Relaxed crystal structures

LiSnAsTe (I212121), relaxed in r2SCAN+rVV10:
{"group": "I2_12_12_1", "cell": {"a": 6.312, "b": 6.153, "c": 12.019}, "sites": [["Li", "4c", 0, 0.25, 0.3645], ["Sn", "4c", 0, 0.25, 0.856], ["As", "4a", 0.2415, 0, 0.25], ["Te", "4b", 0.25, 0.5053, 0]]}

Pt2Sn2GeTe2 (F-43m), relaxed in r2SCAN+rVV10:
{"group": "F-43m", "cell": {"a": 11.374}, "sites": [["Ge", "4a", 0, 0, 0], ["Ge", "4d", 0.75, 0.75, 0.75], ["Pt", "16e", 0.3749, 0.3749, 0.3749], ["Sn", "16e", 0.1423, 0.1423, 0.1423], ["Te", "16e", 0.6142, 0.6142, 0.6142]]}

PbSnTe2 (Pmc21), relaxed in r2SCAN+rVV10:
{"group": "Pmc2_1", "cell": {"a": 4.527, "b": 4.69, "c": 12.441}, "sites": [["Sn", "2a", 0, 0.8473, 0.12], ["Te", "2a", 0, 0.7814, 0.3521], ["Pb", "2b", 0.5, 0.3336, 0.3781], ["Te", "2b", 0.5, 0.2681, 0.1316]]}
